Relaxed surfaces of Ca2AuNi (Amm2)

Miller indices refer to the conventional cell with roughly a = 4.3 Å, b = 3.9 Å, c = 10.8 Å. A slab's termination, or an adsorbate's site, needn't be the most stable one. Unless it was free, the lattice is the bulk crystal's, which may come from another functional.

A (111) slab (3 Au, 6 Ca and 3 Ni atoms), relaxed in RPBE with the first 6 atoms held:
12
Lattice="5.8598 0 0 -1.4978 5.8684 0 0 0 21.9231" pbc="T T F"
Au 0.005 4.742 6.367
Ca 1.525 2.011 6.531
Ca 2.924 5.477 7.201
Ni 4.426 2.777 7.385
Au -0.022 1.49 9.176
Ca -0.004 4.62 9.395
Ca 2.955 2.259 10.005
Ni 3.003 5.395 10.291
Au 4.416 4.082 12.137
Ca 0.053 1.356 12.29
Ni 2.951 2.029 12.793
Ca 1.506 4.882 12.814

A (111) slab with CO added as an adsorbate (3 Au, 1 C, 6 Ca, 3 Ni and 1 O atoms), relaxed in RPBE with the first 6 atoms held:
14
Lattice="5.8598 0 0 -1.4978 5.8684 0 0 0 21.9231" pbc="T T F"
Au 0.005 4.742 6.367
Ca 1.525 2.011 6.531
Ca 2.924 5.477 7.201
Ni 4.426 2.777 7.385
Au -0.022 1.49 9.176
Ca -0.004 4.62 9.395
Ca 2.975 2.317 9.937
Ni 2.84 5.434 10.319
Ni 2.98 0.205 12.156
Ca -0.012 1.054 12.22
Au -0.341 4.054 12.337
Ca 2.62 3.726 13.277
C 2.845 0.992 13.682
O 2.737 1.723 14.661

A (111) slab with CO added as an adsorbate (3 Au, 1 C, 6 Ca, 3 Ni and 1 O atoms), relaxed in RPBE with the first 6 atoms held:
14
Lattice="5.8598 0 0 -1.4978 5.8684 0 0 0 21.9231" pbc="T T F"
Au 0.005 4.742 6.367
Ca 1.525 2.011 6.531
Ca 2.924 5.477 7.201
Ni 4.426 2.777 7.385
Au -0.022 1.49 9.176
Ca -0.004 4.62 9.395
Ca 2.949 2.279 9.953
Ni 2.964 5.423 10.317
Au 4.312 4.081 12.089
Ca 0.004 1.392 12.29
Ni 2.907 2.193 13.047
Ca 1.416 4.861 12.997
C 2.287 1.285 14.37
O 2.054 0.383 15.131

A (111) slab with CO added as an adsorbate (3 Au, 1 C, 6 Ca, 3 Ni and 1 O atoms), relaxed in RPBE with the first 6 atoms held:
14
Lattice="5.8598 0 0 -1.4978 5.8684 0 0 0 21.9231" pbc="T T F"
Au 0.005 4.742 6.367
Ca 1.525 2.011 6.531
Ca 2.924 5.477 7.201
Ni 4.426 2.777 7.385
Au -0.022 1.49 9.176
Ca -0.004 4.62 9.395
Ca 2.943 2.374 9.81
Ni 2.789 5.551 10.45
Au 4.767 3.438 12.05
Ca 0.342 0.678 12.249
Ni 3.271 0.865 12.265
Ca 1.848 4.033 13.023
C 2.695 1.501 13.76
O 2.278 2.176 14.686
